Relaxed crystal structures

Ca2Ir3O8 (C2/m), relaxed in r2SCAN:
{"group": "C2/m", "cell": {"a": 10.878, "b": 6.293, "c": 5.288, "beta": 111.01}, "sites": [["Ca", "4i", 0.2787, 0, 0.8392], ["Ir", "2a", 0, 0, 0], ["Ir", "4h", 0, 0.2556, 0.5], ["O", "4i", 0.0979, 0, 0.4154], ["O", "4i", 0.4003, 0, 0.5578], ["O", "8j", 0.1051, 0.2216, 0.8951]]}

Ca2Pt3O8 (C2/m), relaxed in r2SCAN:
{"group": "C2/m", "cell": {"a": 11.018, "b": 6.231, "c": 5.289, "beta": 110.29}, "sites": [["Ca", "4i", 0.2812, 0, 0.8451], ["Pt", "2a", 0, 0, 0], ["Pt", "4h", 0, 0.2537, 0.5], ["O", "4i", 0.097, 0, 0.4057], ["O", "4i", 0.3989, 0, 0.5644], ["O", "8j", 0.1083, 0.223, 0.8951]]}
